Relaxed structures: SrFI on SnSe2

In the stack, the two sheets are strained by up to about 3% to share a cell.

The stack (F22I22Se32Sn16Sr22), relaxed in r2SCAN+rVV10:
114
Lattice="13.5454 0 0 4.1175 14.663 0 0 0 26.8598" pbc="T T F"
Se 11.458 0.617 6.995
Se 1.557 1.533 6.996
Se 5.201 2.446 6.996
Se 8.845 3.361 6.993
Se 12.487 4.274 6.99
Se 2.584 5.192 6.987
Se 6.227 6.109 6.986
Se 9.87 7.031 6.985
Se 13.516 7.948 6.985
Se 3.616 8.867 6.984
Se 7.262 9.779 6.983
Se 10.905 10.694 6.98
Se 14.548 11.609 6.98
Se 4.643 12.529 6.982
Se 8.286 13.446 6.988
Se 11.93 14.366 6.991
Sn 3.645 0.914 8.585
Sn 7.289 1.833 8.588
Sn 10.931 2.75 8.587
Sn 1.03 3.668 8.584
Sn 4.672 4.583 8.581
Sn 8.315 5.501 8.577
Sn 11.958 6.418 8.573
Sn 15.603 7.336 8.571
Sn 5.703 8.251 8.572
Sn 9.348 9.166 8.573
Sn 12.99 10.08 8.575
Sn 3.088 10.996 8.574
Sn 6.731 11.912 8.573
Sn 10.376 12.828 8.572
Sn 14.02 13.743 8.575
Sn 4.119 14.66 8.579
Se 5.731 0.296 10.177
Se 9.374 1.213 10.183
Se 13.022 2.135 10.181
Se 3.121 3.054 10.181
Se 6.766 3.977 10.174
Se 10.404 4.895 10.167
Se 14.041 5.813 10.161
Se 4.131 6.724 10.161
Se 7.776 7.64 10.166
Se 11.424 8.551 10.172
Se 15.081 9.471 10.171
Se 5.186 10.385 10.167
Se 8.835 11.299 10.16
Se 12.472 12.208 10.156
Se 16.112 13.121 10.161
Se 6.202 14.036 10.17
I 2.345 0.844 13.882
I 6.412 2.168 13.877
I 10.482 3.493 13.884
I 14.557 4.825 13.893
I 5.088 6.162 13.893
I 9.155 7.499 13.883
I 13.213 8.833 13.875
I 3.722 10.166 13.881
I 7.785 11.503 13.894
I 11.859 12.843 13.901
I 15.936 14.179 13.895
Sr 9.116 0.838 15.526
Sr 13.186 2.169 15.526
Sr 3.709 3.501 15.526
Sr 7.778 4.833 15.526
Sr 11.845 6.168 15.526
Sr 2.368 7.501 15.526
Sr 6.437 8.834 15.527
Sr 10.506 10.166 15.526
Sr 14.575 11.501 15.527
Sr 5.097 12.835 15.527
Sr 9.165 14.168 15.527
F 0.31 0.169 16.865
F 7.081 0.171 16.86
F 4.378 1.503 16.865
F 11.15 1.504 16.861
F 1.674 2.834 16.86
F 8.446 2.835 16.866
F 5.745 4.167 16.86
F 12.516 4.168 16.866
F 3.038 5.503 16.865
F 9.811 5.502 16.857
F 7.107 6.835 16.866
F 13.879 6.835 16.858
F 4.403 8.169 16.857
F 11.176 8.169 16.864
F 8.472 9.499 16.855
F 15.244 9.499 16.862
F 5.767 10.834 16.863
F 12.542 10.834 16.855
F 9.836 12.164 16.866
F 16.61 12.165 16.858
F 7.132 13.503 16.86
F 13.905 13.502 16.867
Sr 2.344 0.837 18.196
Sr 6.413 2.169 18.197
Sr 10.481 3.502 18.196
Sr 14.55 4.834 18.196
Sr 5.073 6.168 18.195
Sr 9.141 7.501 18.196
Sr 13.209 8.834 18.197
Sr 3.733 10.167 18.196
Sr 7.802 11.501 18.195
Sr 11.87 12.834 18.195
Sr 15.939 14.167 18.195
I 9.117 0.836 19.836
I 13.186 2.17 19.837
I 3.708 3.502 19.836
I 7.778 4.836 19.836
I 11.846 6.169 19.836
I 2.369 7.501 19.836
I 6.438 8.834 19.836
I 10.505 10.168 19.836
I 14.573 11.5 19.835
I 5.097 12.834 19.836
I 9.166 14.166 19.837
